Relaxed surfaces of GaSi3Ge4Ti8Pt8 (I-4m2)

Miller indices refer to the conventional cell with roughly a = 8.4 Å, c = 11.8 Å. A slab's termination, or an adsorbate's site, needn't be the most stable one. Unless it was free, the lattice is the bulk crystal's, which may come from another functional.

A (001) slab (2 Ga, 8 Ge, 16 Pt, 6 Si and 16 Ti atoms), relaxed in r2SCAN with the first 24 atoms held:
48
Lattice="8.3711 0 0 0 8.3711 0 0 0 25.0555" pbc="T T F"
Si 0 0 10.314
Si 4.186 0 10.32
Ti 2.092 2.092 10.314
Ti 6.279 2.092 10.314
Si 0 4.186 10.308
Ga 4.186 4.186 10.314
Ti 2.092 6.279 10.314
Ti 6.279 6.279 10.314
Pt 2.094 0 11.754
Pt 6.277 0 11.754
Pt 2.051 4.186 11.779
Pt 6.32 4.186 11.779
Ti 0 0 13.278
Ti 4.186 0 13.277
Ge 2.097 2.088 13.277
Ge 6.274 2.088 13.277
Ti 0 4.186 13.277
Ti 4.186 4.186 13.276
Ge 2.097 6.283 13.277
Ge 6.274 6.283 13.277
Pt 0 2.135 14.775
Pt 4.186 2.091 14.8
Pt 0 6.236 14.775
Pt 4.186 6.28 14.8
Ge 2.07 2.1 7.288
Ge 6.301 2.1 7.288
Ge 2.07 6.271 7.288
Ge 6.301 6.271 7.288
Ti 0 0 7.386
Ti 4.186 0 7.363
Ti 0 4.186 7.393
Ti 4.186 4.186 7.421
Pt 4.186 2.03 8.859
Pt 0 2.088 8.915
Pt 0 6.283 8.915
Pt 4.186 6.341 8.859
Si 4.186 0 16.188
Ti 2.071 2.076 16.202
Ti 6.3 2.076 16.202
Ti 2.071 6.296 16.202
Ti 6.3 6.296 16.202
Si 0 4.186 16.279
Si 4.186 4.186 16.259
Ga 0 0 16.359
Pt 2.101 4.186 17.486
Pt 6.271 4.186 17.486
Pt 2.274 0 17.555
Pt 6.097 0 17.555

A (114) slab (4 Ga, 16 Ge, 32 Pt, 12 Si and 32 Ti atoms), relaxed in r2SCAN with the first 36 atoms held:
96
Lattice="11.8386 0 0 5.9193 13.2391 0 0 0 25.3082" pbc="T T F"
Pt 4.41 0.707 11.298
Pt 10.358 0.692 11.333
Pt 7.4 7.275 11.259
Pt 13.348 7.312 11.269
Si 2.96 2.662 11.965
Ti 5.919 2.66 11.959
Si 8.879 2.657 11.953
Ti 11.839 2.659 11.959
Ge 5.926 9.279 11.959
Ti 8.879 9.279 11.959
Ge 11.832 9.279 11.959
Ti 14.798 9.279 11.959
Pt 4.438 4.627 12.585
Pt 10.329 4.612 12.62
Pt 13.348 11.246 12.65
Pt 7.4 11.283 12.659
Ti 2.959 0.013 13.284
Ga 5.919 0.013 13.284
Ti 8.879 0.013 13.284
Si 11.839 0.013 13.284
Ti 5.919 6.633 13.284
Ge 8.879 6.638 13.281
Ti 11.839 6.632 13.283
Ge 14.798 6.627 13.287
Pt 1.481 1.982 13.909
Pt 7.429 2.019 13.918
Pt 4.41 8.653 13.948
Pt 10.358 8.638 13.983
Ti 2.96 3.986 14.609
Ge 5.913 3.986 14.609
Ti 8.879 3.986 14.609
Ge 11.845 3.986 14.609
Ti 5.919 10.606 14.609
Si 8.879 10.603 14.603
Ti 11.839 10.605 14.609
Si 14.798 10.608 14.614
Pt 7.683 8.466 7.58
Ge 8.759 3.894 7.963
Ti 9.05 10.569 8.014
Ti 5.866 3.739 8.127
Ga 6.201 10.478 8.109
Si 11.774 10.578 8.082
Ge 3.24 3.823 8.162
Ti 14.296 10.162 8.313
Ti 11.308 3.607 8.371
Pt 10.272 6.016 8.685
Pt 7.523 12.539 8.703
Pt 4.517 5.908 8.803
Pt 13.288 12.529 8.754
Ge 11.83 1.219 9.22
Ge 5.916 1.333 9.218
Ti 3.085 1.416 9.222
Ti 11.968 8.054 9.238
Ti 8.943 1.429 9.305
Si 14.828 7.842 9.325
Ti 5.92 7.914 9.302
Si 9.017 7.92 9.419
Pt 4.433 9.882 9.894
Pt 1.49 3.271 9.979
Pt 10.338 9.911 10.024
Pt 7.397 3.335 10.098
Ti 2.93 5.284 10.631
Ti 8.897 5.294 10.631
Ga 11.844 5.331 10.595
Ti 5.926 11.932 10.596
Ge 14.844 11.917 10.607
Si 5.947 5.302 10.66
Ge 8.918 11.943 10.662
Ti 11.847 11.962 10.668
Pt 16.267 12.589 15.172
Pt 7.399 5.957 15.273
Pt 13.296 5.995 15.269
Pt 10.285 12.545 15.306
Ti 5.877 1.315 15.872
Ge 8.982 1.436 15.938
Ti 8.831 7.95 15.897
Ti 14.82 7.939 15.905
Si 11.903 8.032 15.925
Ti 11.946 1.251 15.973
Ge 2.913 1.421 16.016
Ga 5.924 7.998 16.011
Pt 4.441 3.416 16.537
Pt 10.416 3.413 16.549
Pt 7.424 10.021 16.476
Pt 13.397 9.953 16.468
Ti 8.439 12.305 17.028
Ti 6.044 5.334 17.216
Si 8.924 5.311 17.24
Ti 11.969 5.365 17.231
Ge 11.916 11.917 17.23
Ti 14.929 11.951 17.178
Si 2.906 5.235 17.263
Ge 5.837 12.019 17.299
Pt 7.435 0.632 17.692
Pt 10.39 7.246 17.674
Pt 4.306 7.094 17.823

A (213) slab (4 Ga, 16 Ge, 32 Pt, 12 Si and 32 Ti atoms), relaxed in r2SCAN with the first 40 atoms held:
96
Lattice="8.3762 0 0 4.183 18.245 0 0 0 24.8955" pbc="T T F"
Pt 2.09 3.323 10.433
Pt 6.297 3.338 10.369
Pt 4.221 12.477 10.435
Pt 8.346 12.509 10.424
Ga 4.193 4.8 10.747
Ge 8.381 4.806 10.749
Si 6.28 13.923 10.743
Ge 10.477 13.923 10.743
Ti 4.193 7.681 11.427
Ti 8.381 7.68 11.427
Ti 6.285 16.803 11.426
Ti 10.473 16.803 11.427
Pt 4.166 0.006 11.739
Pt 6.259 9.127 11.737
Pt 0.04 0.029 11.764
Pt 2.127 9.113 11.795
Si 2.106 1.438 12.11
Ge 6.285 1.438 12.11
Si 4.193 10.561 12.106
Ge 8.381 10.555 12.105
Ti 2.101 4.319 12.786
Ti 6.289 4.319 12.785
Ti 4.193 13.441 12.785
Ti 8.381 13.442 12.785
Pt 4.163 5.786 13.141
Pt 6.297 14.861 13.086
Pt 8.414 5.754 13.153
Pt 10.466 14.846 13.15
Si 2.097 7.201 13.46
Ge 6.294 7.201 13.46
Ga 4.193 16.322 13.465
Ge 8.381 16.328 13.466
Ti 4.198 0.958 14.144
Ti 8.386 0.958 14.144
Ti 6.29 10.08 14.145
Ti 10.478 10.08 14.144
Pt 2.076 2.404 14.455
Pt 6.321 2.39 14.513
Pt 4.166 11.528 14.457
Pt 8.417 11.552 14.482
Ti 8.378 8.625 7.427
Ti 10.471 17.766 7.436
Ti 4.183 8.676 7.468
Ti 6.286 17.823 7.52
Pt 8.357 0.924 7.819
Pt 10.488 10.02 7.83
Pt 4.221 0.859 7.87
Pt 6.271 9.943 7.853
Ge 2.115 2.403 7.955
Ge 4.207 11.51 7.969
Ga 8.366 11.307 8.13
Si 6.278 2.139 8.195
Ti 2.11 5.188 8.707
Ti 6.276 5.262 8.736
Ti 4.201 14.335 8.708
Ti 8.373 14.42 8.774
Pt 4.231 6.709 9.01
Pt 8.339 6.706 9.024
Pt 10.439 15.832 9.014
Pt 6.315 15.793 9.052
Ge 2.096 8.06 9.394
Si 6.286 8.08 9.388
Ge 4.191 17.202 9.392
Si 8.377 17.219 9.394
Ti 4.173 1.947 10.111
Ti 8.405 1.924 10.09
Ti 6.271 11.057 10.09
Ti 10.49 11.055 10.099
Ge 4.197 3.791 14.769
Si 8.389 3.788 14.763
Ge 6.282 12.924 14.754
Si 10.485 12.922 14.76
Ti 6.269 15.934 15.534
Ti 10.502 15.881 15.531
Ti 4.19 6.701 15.567
Ti 8.398 6.699 15.562
Pt 2.124 8.103 15.77
Pt 6.275 8.079 15.853
Pt 8.424 17.279 15.854
Pt 4.156 17.354 15.905
Si 6.28 0.391 16.019
Ga 8.376 9.442 15.953
Ge 4.208 9.531 16.127
Ge 2.125 0.472 16.236
Ti 2.099 3.17 16.816
Ti 4.195 12.395 16.813
Ti 8.386 12.46 16.824
Ti 6.308 3.189 16.85
Pt 8.357 4.643 16.998
Pt 10.453 13.839 16.971
Pt 6.325 13.898 17.014
Pt 4.243 4.698 17.075
Si 6.306 5.949 17.191
Si 8.391 15.156 17.153
Ge 2.099 5.958 17.272
Ge 4.193 15.15 17.27

A (111) slab (4 Ga, 16 Ge, 32 Pt, 12 Si and 32 Ti atoms), relaxed in r2SCAN with the first 36 atoms held:
96
Lattice="11.8386 0 0 -5.9193 13.2488 0 0 0 25.3079" pbc="T T F"
Pt -1.481 5.929 11.287
Pt 4.41 5.938 11.324
Pt -4.438 12.555 11.285
Pt 1.51 12.589 11.27
Ti 0 3.98 11.966
Si 2.96 3.974 11.963
Ti 5.919 3.98 11.967
Si 8.879 3.985 11.969
Ti -2.96 10.604 11.966
Ga 0 10.604 11.966
Ti 2.96 10.604 11.966
Si 5.919 10.604 11.966
Pt 4.438 2.03 12.646
Pt 10.329 2.021 12.609
Pt 7.4 8.654 12.648
Pt 1.51 8.619 12.662
Ti 0 0.007 13.291
Ge 2.96 0.009 13.285
Ti 5.919 0.006 13.29
Ge 8.879 0.004 13.296
Ti -2.96 6.631 13.29
Ge -0.006 6.631 13.29
Ti 2.96 6.631 13.29
Ge 5.926 6.631 13.29
Pt 1.51 4.643 13.918
Pt 7.4 4.608 13.933
Pt 4.438 11.231 13.935
Pt -1.51 11.241 13.971
Ga 0 2.657 14.614
Ti 2.96 2.657 14.614
Si 5.919 2.657 14.614
Ti 8.878 2.657 14.614
Si -2.96 9.276 14.611
Ti 0 9.282 14.615
Si 2.96 9.288 14.617
Ti 5.919 9.282 14.614
Pt -1.256 4.672 7.635
Pt 1.685 11.295 7.63
Ge 2.861 2.694 7.932
Ge 5.808 9.349 7.909
Ge 9.075 2.69 8.019
Ge 0.168 9.307 8.021
Ti 0.163 2.655 8.063
Ti 3.108 9.294 8.077
Ti -3.444 9.697 8.228
Ti 5.437 2.996 8.304
Pt 10.449 0.643 8.736
Pt 7.368 7.39 8.738
Pt 4.357 0.654 8.777
Pt 1.545 7.282 8.759
Ga 5.888 5.376 9.241
Ti 6.065 11.812 9.24
Ti 3.083 5.197 9.275
Ti 8.818 5.299 9.325
Ti -0.046 11.908 9.348
Si -2.978 11.965 9.329
Si 0.138 5.386 9.395
Si 3.105 12.009 9.38
Pt -1.523 9.958 9.906
Pt 7.424 3.327 9.969
Pt 1.483 3.361 10.068
Pt 4.456 9.997 10.064
Ge 5.947 1.331 10.632
Ti 8.889 1.334 10.601
Ti 5.925 7.948 10.643
Ge -2.932 7.957 10.631
Ti -0.008 7.972 10.632
Ge 0.035 1.307 10.663
Ti 2.959 1.332 10.658
Ge 3.001 7.94 10.661
Pt 7.362 0.7 15.215
Pt -1.525 7.321 15.215
Pt 4.392 7.312 15.31
Pt 1.491 0.664 15.356
Ge 8.993 5.238 15.91
Ti 5.907 5.307 15.916
Ti -2.962 11.926 15.921
Ge 2.934 5.193 16.021
Ti 0.112 5.385 15.981
Ge 5.898 11.819 16.019
Ge 0.076 11.874 15.98
Ti 3.064 12.022 15.975
Pt 4.538 3.23 16.504
Pt -4.31 9.869 16.504
Pt 1.536 9.878 16.479
Pt 10.33 3.248 16.567
Ti 11.395 0.949 16.981
Ti 2.515 7.578 16.979
Si 3.137 1.316 17.1
Si -0.034 7.901 17.139
Ti 6.094 1.33 17.219
Si 8.835 1.27 17.178
Ti -2.827 7.914 17.229
Ga 6.105 7.893 17.164
Pt 7.493 5.899 17.739
Pt -1.49 12.735 17.755

A (114) slab (4 Ga, 16 Ge, 32 Pt, 12 Si and 32 Ti atoms), relaxed in r2SCAN with the first 44 atoms held:
96
Lattice="11.8386 0 0 5.9193 13.2391 0 0 0 25.2696" pbc="T T F"
Ti 2.96 5.306 10.634
Si 5.919 5.306 10.634
Ti 8.878 5.306 10.634
Ga 11.839 5.306 10.634
Ti 5.919 11.925 10.634
Ge 8.879 11.92 10.637
Ti 11.839 11.926 10.635
Ge 14.798 11.931 10.631
Pt 4.41 0.707 11.298
Pt 10.358 0.692 11.333
Pt 7.4 7.275 11.259
Pt 13.348 7.312 11.269
Si 2.96 2.662 11.965
Ti 5.919 2.66 11.959
Si 8.879 2.657 11.953
Ti 11.839 2.659 11.959
Ge 5.926 9.279 11.959
Ti 8.879 9.279 11.959
Ge 11.832 9.279 11.959
Ti 14.798 9.279 11.959
Pt 4.438 4.627 12.585
Pt 10.329 4.612 12.62
Pt 13.348 11.246 12.65
Pt 7.4 11.283 12.659
Ti 2.959 0.013 13.284
Ga 5.919 0.013 13.284
Ti 8.879 0.013 13.284
Si 11.839 0.013 13.284
Ti 5.919 6.633 13.284
Ge 8.879 6.638 13.281
Ti 11.839 6.632 13.283
Ge 14.798 6.627 13.287
Pt 1.481 1.982 13.909
Pt 7.429 2.019 13.918
Pt 4.41 8.653 13.948
Pt 10.358 8.638 13.983
Ti 2.96 3.986 14.609
Ge 5.913 3.986 14.609
Ti 8.879 3.986 14.609
Ge 11.845 3.986 14.609
Ti 5.919 10.606 14.609
Si 8.879 10.603 14.603
Ti 11.839 10.605 14.609
Si 14.798 10.608 14.614
Pt 7.588 8.519 7.542
Pt 13.257 8.683 7.548
Ge 8.758 3.867 7.963
Ga 6.076 10.542 7.973
Ti 9.024 10.575 8.011
Si 11.768 10.636 7.968
Ti 5.868 3.714 8.121
Ti 14.753 10.523 8.094
Ge 3.247 3.823 8.172
Ti 11.317 3.615 8.363
Pt 10.245 5.985 8.698
Pt 7.47 12.538 8.704
Pt 13.315 12.532 8.725
Pt 4.518 5.932 8.785
Ge 11.821 1.233 9.235
Ge 5.914 1.303 9.224
Ti 3.081 1.411 9.231
Ti 8.958 1.434 9.302
Ti 11.796 7.939 9.349
Si 14.841 7.867 9.267
Ti 5.913 7.957 9.315
Si 8.94 7.92 9.371
Pt 16.254 9.908 9.943
Pt 1.503 3.28 9.984
Pt 10.33 9.913 9.988
Pt 7.381 3.335 10.095
Pt 16.262 12.583 15.152
Pt 7.393 5.966 15.266
Pt 13.296 5.996 15.268
Pt 10.291 12.56 15.3
Ti 11.921 1.248 15.942
Ti 8.833 7.95 15.903
Si 11.897 8.027 15.946
Ti 14.804 7.953 15.906
Ti 6.019 1.271 15.957
Ge 2.939 1.438 16.001
Ge 8.879 1.389 16.015
Ga 5.911 7.998 16.017
Pt 4.453 3.416 16.542
Pt 10.385 3.393 16.531
Pt 7.41 10.023 16.478
Pt 13.388 9.973 16.452
Ti 8.38 12.343 16.979
Ge 12.098 12.104 17.06
Ti 14.708 12.218 17.1
Si 2.896 5.228 17.245
Ti 6.058 5.346 17.212
Ti 11.939 5.353 17.206
Si 8.883 5.291 17.254
Ge 5.821 12.065 17.267
Pt 10.368 7.216 17.679
Pt 4.293 7.082 17.822

A (310) slab (4 Ga, 16 Ge, 32 Pt, 12 Si and 32 Ti atoms), relaxed in r2SCAN with the first 44 atoms held:
96
Lattice="11.8529 0 0 -5.9265 13.2359 0 0 0 25.3035" pbc="T T F"
Si 0 5.294 10.672
Ti 2.964 5.294 10.672
Ga 5.926 5.294 10.672
Ti 8.889 5.294 10.672
Ge -2.963 11.907 10.669
Ti 0 11.913 10.672
Ge 2.963 11.918 10.675
Ti 5.926 11.912 10.673
Pt -1.44 3.307 11.335
Pt 4.461 3.269 11.347
Pt 1.465 9.914 11.294
Pt 7.367 9.926 11.333
Si -0.006 1.324 11.996
Ti 2.963 1.324 11.996
Si 5.933 1.324 11.996
Ti 8.89 1.324 11.996
Ge -2.963 7.944 11.99
Ti 0 7.941 11.996
Ge 2.963 7.939 12.002
Ti 5.926 7.942 11.996
Pt -1.465 12.614 12.644
Pt 1.44 5.957 12.659
Pt 7.392 5.969 12.698
Pt 4.486 12.576 12.657
Ti 0 3.971 13.319
Ge 2.963 3.976 13.322
Ti 5.926 3.971 13.32
Ge 8.89 3.965 13.317
Ti -2.963 10.589 13.319
Ga 0 10.589 13.319
Ti 2.963 10.589 13.319
Si 5.926 10.589 13.319
Pt 1.465 1.972 13.941
Pt 7.367 1.985 13.98
Pt -1.465 8.563 13.995
Pt 4.486 8.602 13.982
Ti 0 0 14.643
Ti 5.926 0 14.643
Ge 8.89 0.003 14.637
Ti -2.963 6.618 14.643
Si 0.006 6.618 14.643
Ti 2.963 6.618 14.643
Si 5.92 6.618 14.643
Ge -2.963 13.233 14.649
Pt 10.241 2.007 7.529
Pt 1.294 8.67 7.627
Ge -2.894 6.709 7.977
Ge 2.816 6.683 8.028
Si 6.009 0.008 8.113
Ti 8.758 0.014 8.083
Ga 11.671 0.039 8.111
Ti -0.147 6.635 8.072
Ti 6.344 7.024 8.282
Ti 3.484 0.372 8.402
Pt 7.423 4.704 8.733
Pt 1.372 4.714 8.795
Pt -1.431 11.218 8.77
Pt 4.415 11.245 8.762
Ti -0.003 2.643 9.35
Ti 5.831 2.574 9.314
Ge 2.987 2.762 9.263
Ti -3.067 9.156 9.292
Si 5.924 9.347 9.347
Ge 8.781 2.721 9.37
Ti 2.985 9.248 9.363
Si -0.109 9.29 9.414
Pt 1.468 0.691 9.997
Pt 4.475 7.315 9.963
Pt 7.394 0.688 10.098
Pt -1.434 7.272 10.071
Pt 4.5 4.63 15.245
Pt -4.466 11.212 15.219
Pt -1.441 4.68 15.331
Pt 1.491 11.275 15.405
Si 5.793 2.569 15.891
Ti 8.977 2.658 15.94
Ti 0.029 9.262 15.923
Ga 0.041 2.582 16.042
Ti 2.842 2.753 16.016
Ge -3.049 9.161 16.01
Ge 3.002 9.202 16.037
Ti 5.791 9.362 16.025
Pt 1.461 7.201 16.486
Pt 7.251 7.227 16.518
Pt 10.419 0.572 16.554
Pt 4.414 0.659 16.551
Ti 3.461 11.528 17.043
Ti 0.411 4.952 17.051
Si -0.169 11.932 17.123
Ti 5.766 5.269 17.244
Ti -3.134 11.901 17.212
Si 6.015 11.868 17.241
Ge 3.033 5.219 17.337
Ge 8.708 5.241 17.254
Pt 7.222 3.235 17.64
Pt -1.473 10.097 17.75

A (213) slab (4 Ga, 16 Ge, 32 Pt, 12 Si and 32 Ti atoms), relaxed in r2SCAN with the first 36 atoms held:
96
Lattice="8.3762 0 0 4.183 18.245 0 0 0 26.2497" pbc="T T F"
Ti 4.188 8.642 11.427
Ti 8.376 8.641 11.426
Ti 6.279 17.764 11.426
Ti 10.467 17.764 11.427
Pt 10.48 10.061 11.728
Pt 4.221 0.954 11.794
Pt 8.346 0.986 11.782
Pt 6.273 10.046 11.791
Ge 2.101 2.401 12.102
Si 6.28 2.401 12.102
Ge 4.188 11.529 12.107
Ga 8.376 11.522 12.106
Ti 2.097 5.28 12.786
Ti 6.285 5.281 12.785
Ti 4.188 14.403 12.785
Ti 8.376 14.403 12.785
Pt 8.349 6.728 13.098
Pt 4.223 6.752 13.123
Pt 10.442 15.849 13.096
Pt 6.31 15.835 13.154
Ge 2.092 8.16 13.469
Si 6.289 8.16 13.469
Ge 4.188 17.278 13.463
Si 8.376 17.284 13.465
Ti 4.193 1.919 14.144
Ti 8.381 1.919 14.144
Ti 6.284 11.042 14.144
Ti 10.472 11.042 14.144
Pt 6.297 3.338 14.445
Pt 2.09 3.323 14.509
Pt 4.221 12.477 14.512
Pt 8.346 12.509 14.5
Ga 4.193 4.8 14.823
Ge 8.381 4.806 14.825
Si 6.28 13.923 14.819
Ge 10.477 13.923 14.819
Ti 2.087 0.568 7.478
Ti 6.292 0.615 7.544
Pt 4.158 1.968 7.839
Pt 8.406 2.005 7.771
Ge 6.27 3.467 7.941
Si 2.102 3.29 8.114
Ti 2.081 6.126 8.675
Ti 6.286 6.131 8.707
Ti 4.181 15.423 8.828
Ti 8.379 15.404 8.81
Pt 6.286 16.816 9.004
Pt 10.463 16.781 9.04
Pt 4.154 7.596 9.142
Pt 8.4 7.516 9.18
Ga 0.003 0.002 9.378
Ge 6.293 8.942 9.397
Ge 8.376 18.228 9.38
Si 2.081 8.78 9.551
Ti 4.201 2.906 10.117
Ti 8.363 2.89 10.088
Ti 6.293 11.996 10.136
Ti 10.46 12.032 10.132
Pt 2.058 4.357 10.415
Pt 4.15 13.454 10.399
Pt 8.411 13.455 10.376
Pt 6.317 4.329 10.468
Ge 6.284 14.862 10.709
Si 10.466 14.868 10.705
Ge 4.19 5.727 10.774
Si 8.374 5.723 10.776
Ti 4.201 7.688 15.536
Ti 8.376 7.736 15.549
Ti 6.3 16.782 15.528
Ti 10.45 16.78 15.527
Pt 6.252 9.132 15.784
Pt 8.345 18.229 15.789
Pt 2.137 9.116 15.858
Pt 4.223 18.228 15.871
Si 4.184 10.471 15.996
Si 2.099 1.378 16.115
Ge 6.288 1.376 16.106
Ge 8.39 10.551 16.198
Ti 8.384 13.343 16.831
Ti 2.127 4.301 16.901
Ti 6.267 4.317 16.899
Ti 4.202 13.333 16.85
Pt 6.309 14.767 17.048
Pt 10.451 14.83 17.116
Pt 8.418 5.709 17.185
Pt 4.161 5.77 17.222
Si 2.09 7.041 17.197
Ge 6.301 7.069 17.279
Ga 4.206 16.101 17.377
Ge 8.359 16.234 17.597
Ti 4.189 0.804 18.163
Ti 8.385 0.882 18.197
Pt 2.075 2.269 18.342
Pt 6.322 2.32 18.391
Si 8.391 3.602 18.529
Ge 4.189 3.598 18.652

A (110) slab (2 Ga, 8 Ge, 16 Pt, 6 Si and 16 Ti atoms), relaxed in r2SCAN with the first 24 atoms held:
48
Lattice="8.3762 0 0 -0.0102 8.3762 0 0 0 25.064" pbc="T T F"
Ti 0 0 10.316
Ti 4.188 0 10.316
Si 2.096 2.09 10.316
Ge 6.275 2.09 10.316
Ti -0.005 4.188 10.316
Ti 4.183 4.188 10.316
Ge 2.091 6.287 10.316
Si 6.27 6.287 10.316
Pt 0.03 2.103 11.766
Pt 4.156 2.122 11.795
Pt 4.21 6.254 11.795
Pt 8.336 6.273 11.766
Ga 0 0 13.276
Ge 4.188 0 13.269
Ti 2.092 2.094 13.276
Ti 6.28 2.094 13.276
Ge -0.005 4.188 13.282
Si 4.183 4.188 13.276
Ti 2.086 6.283 13.276
Ti 6.274 6.282 13.276
Pt 2.103 0.033 14.785
Pt 2.117 4.158 14.757
Pt 6.249 4.218 14.757
Pt 6.263 8.344 14.785
Ge -0.005 4.188 7.246
Ge 4.188 0 7.288
Ga 4.183 4.188 7.327
Si 0 0 7.414
Ti 1.873 2.088 7.389
Ti 6.532 2.092 7.403
Ti 1.834 6.284 7.403
Ti 6.493 6.289 7.389
Pt 2.08 0.044 8.864
Pt 2.079 4.142 8.853
Pt 6.287 4.234 8.853
Pt 6.286 8.332 8.864
Ti 0 0 16.183
Ti 4.188 0 16.221
Si 2.094 2.092 16.216
Ti -0.005 4.188 16.181
Ti 4.183 4.188 16.195
Si 6.272 6.284 16.216
Ge 6.274 2.093 16.351
Ge 2.092 6.283 16.351
Pt 0.129 2.109 17.512
Pt 4.046 2.103 17.533
Pt 4.32 6.273 17.533
Pt 8.237 6.267 17.512

A (100) slab (3 Ga, 12 Ge, 24 Pt, 9 Si and 24 Ti atoms), relaxed in r2SCAN with the first 24 atoms held:
72
Lattice="8.3711 0 0 0 11.8529 0 0 0 25.206" pbc="T T F"
Pt 4.186 7.392 11.536
Ti 2.093 0 11.578
Ti 6.278 0 11.578
Pt 4.186 1.44 11.576
Pt 0 1.465 11.62
Ge 2.097 2.963 11.573
Ge 6.274 2.963 11.573
Ti 2.092 5.926 11.577
Ti 6.279 5.926 11.577
Pt 0 7.367 11.579
Ge 2.088 8.89 11.582
Ge 6.283 8.89 11.582
Si 4.186 0 13.67
Ti 0 2.963 13.67
Ti 4.186 2.964 13.67
Pt 2.051 4.461 13.67
Pt 6.32 4.461 13.67
Si 0 5.933 13.67
Ga 4.186 5.926 13.67
Ti 0 8.89 13.67
Ti 4.186 8.889 13.67
Pt 2.091 10.412 13.67
Pt 6.28 10.412 13.67
Si 0 11.847 13.67
Pt 0 1.489 7.444
Ge 2.12 2.94 7.357
Ge 6.251 2.94 7.357
Ti 2.086 5.841 7.421
Ti 6.285 5.841 7.421
Ge 2.089 8.829 7.38
Ge 6.282 8.829 7.38
Ti 2.087 11.787 7.429
Ti 6.284 11.787 7.429
Pt 4.186 7.296 7.546
Pt 4.186 1.392 7.56
Pt 0 7.309 7.572
Ga 0 0.003 9.496
Ti 0 2.961 9.46
Ti 4.186 2.983 9.479
Pt 2.091 4.505 9.495
Pt 6.28 4.505 9.495
Si 0 5.897 9.512
Si 4.186 5.899 9.507
Ti 0 8.929 9.482
Ti 4.186 8.897 9.456
Pt 2.136 10.416 9.485
Pt 6.235 10.416 9.485
Si 4.186 11.831 9.506
Ge 2.099 2.939 15.742
Ge 6.272 2.939 15.742
Ti 2.094 5.958 15.718
Ti 6.277 5.958 15.718
Pt 0 7.393 15.733
Ge 2.092 8.86 15.726
Ge 6.279 8.86 15.726
Ti 2.084 0.008 15.789
Ti 6.287 0.008 15.789
Pt 4.186 1.44 15.808
Pt 0 1.472 15.794
Pt 4.186 7.416 15.807
Pt 2.094 4.474 17.728
Pt 6.277 4.474 17.728
Si 0 5.829 17.741
Si 4.186 5.77 17.704
Si 4.186 11.555 17.657
Ti 4.186 3.041 17.827
Ti 0 3.076 17.797
Pt 2.138 10.274 17.75
Pt 6.233 10.274 17.75
Ga 0 11.578 17.755
Ti 0 8.775 17.868
Ti 4.186 8.79 17.898

A (105) slab (5 Ga, 20 Ge, 40 Pt, 15 Si and 40 Ti atoms), relaxed in r2SCAN with the first 48 atoms held:
120
Lattice="8.3711 0 0 -4.1856 21.7508 0 0 0 27.178" pbc="T T F"
Ti 0 2.422 11.588
Ti 4.186 2.422 11.587
Ti -2.093 13.298 11.587
Ti 2.093 13.298 11.587
Pt 4.186 17.719 11.832
Pt 2.091 6.864 11.912
Pt 6.28 6.864 11.912
Pt 0 17.683 11.868
Ge 2.088 0.404 12.159
Ge 6.283 0.404 12.159
Ga 0 11.284 12.157
Si 4.186 11.286 12.163
Ti 2.093 9.27 12.728
Ti 6.278 9.27 12.728
Ti 0 20.146 12.727
Ti 4.186 20.146 12.728
Pt 2.135 2.83 13.029
Pt 6.236 2.83 13.029
Pt 0 13.737 12.985
Pt 4.186 13.689 12.974
Si 0 7.255 13.292
Si 4.186 7.257 13.298
Ge -2.097 18.136 13.297
Ge 2.097 18.136 13.297
Ti 2.093 5.243 13.868
Ti 6.278 5.243 13.868
Ti 0 16.119 13.868
Ti 4.186 16.119 13.869
Pt 0 9.629 14.149
Pt 4.186 9.664 14.113
Pt -2.094 20.561 14.193
Pt 2.094 20.561 14.193
Ga 0 3.23 14.438
Si 4.186 3.231 14.444
Ge -2.097 14.101 14.439
Ge 2.097 14.101 14.439
Ti 2.093 1.216 15.009
Ti 6.278 1.216 15.009
Ti 0 12.091 15.008
Ti 4.186 12.091 15.008
Pt 4.186 5.634 15.254
Pt 0 5.683 15.266
Pt -2.051 16.527 15.309
Pt 2.051 16.527 15.309
Ge 2.097 10.082 15.577
Ge 6.274 10.082 15.577
Si 0 20.953 15.579
Si 4.186 20.951 15.573
Pt 2.088 1.338 7.598
Pt 6.283 1.338 7.598
Ti 2.092 3.684 8.358
Ti 6.279 3.684 8.358
Pt -2.274 18.993 8.597
Pt 2.274 18.993 8.597
Si 0 1.664 8.745
Si 4.186 1.674 8.73
Ge -1.305 12.518 8.968
Ge 1.305 12.518 8.968
Ti -2.071 21.343 9.348
Ti 2.071 21.343 9.348
Ti 0 10.236 9.461
Pt 0 4.099 9.601
Pt 4.186 4.105 9.594
Ti 4.186 9.921 9.58
Ge 2.064 8.36 9.797
Ge 6.307 8.36 9.797
Pt -2.045 14.884 9.757
Pt 2.045 14.884 9.757
Ga 0 19.297 9.76
Si 4.186 19.351 9.921
Ti 0 6.591 10.378
Ti 4.186 6.605 10.388
Ti -2.08 17.342 10.47
Ti 2.08 17.342 10.47
Pt 4.186 0.026 10.7
Pt 2.167 10.85 10.736
Pt 6.204 10.85 10.736
Pt 4.186 21.741 10.695
Si 4.186 15.324 10.928
Ge 2.095 4.48 11.043
Ge 6.276 4.48 11.043
Si 0 15.323 11.004
Ti -2.103 18.954 16.133
Ti 2.103 18.954 16.133
Ti 0 8.009 16.162
Ti 4.186 8.003 16.181
Pt 4.186 1.601 16.348
Pt 0 1.557 16.425
Pt -2.101 12.52 16.458
Pt 2.101 12.52 16.458
Si 0 16.981 16.67
Ga 4.186 16.971 16.676
Ge 2.098 5.983 16.847
Ge 6.273 5.983 16.847
Ti 0 4.024 17.242
Ti 4.186 4.019 17.273
Ti -2.112 14.94 17.302
Ti 2.112 14.94 17.302
Pt 0 19.371 17.469
Pt 4.186 19.431 17.515
Pt 2.051 8.522 17.591
Pt 6.32 8.522 17.591
Si 0 13.071 17.827
Si 4.186 13.062 17.804
Ge 2.119 1.996 17.944
Ge 6.252 1.996 17.944
Ti 0 0.042 18.415
Ti 4.186 0.056 18.384
Ti 2.108 10.905 18.443
Ti 6.263 10.905 18.443
Pt 0 15.494 18.545
Pt 4.186 15.408 18.651
Si 0 9.094 18.778
Ga 4.186 9.069 18.831
Ge -2.077 19.736 19.106
Ge 2.077 19.736 19.106
Ti 0 17.904 19.423
Ti 4.186 17.874 19.422
Pt 0 11.437 19.572
Pt 4.186 11.568 19.631
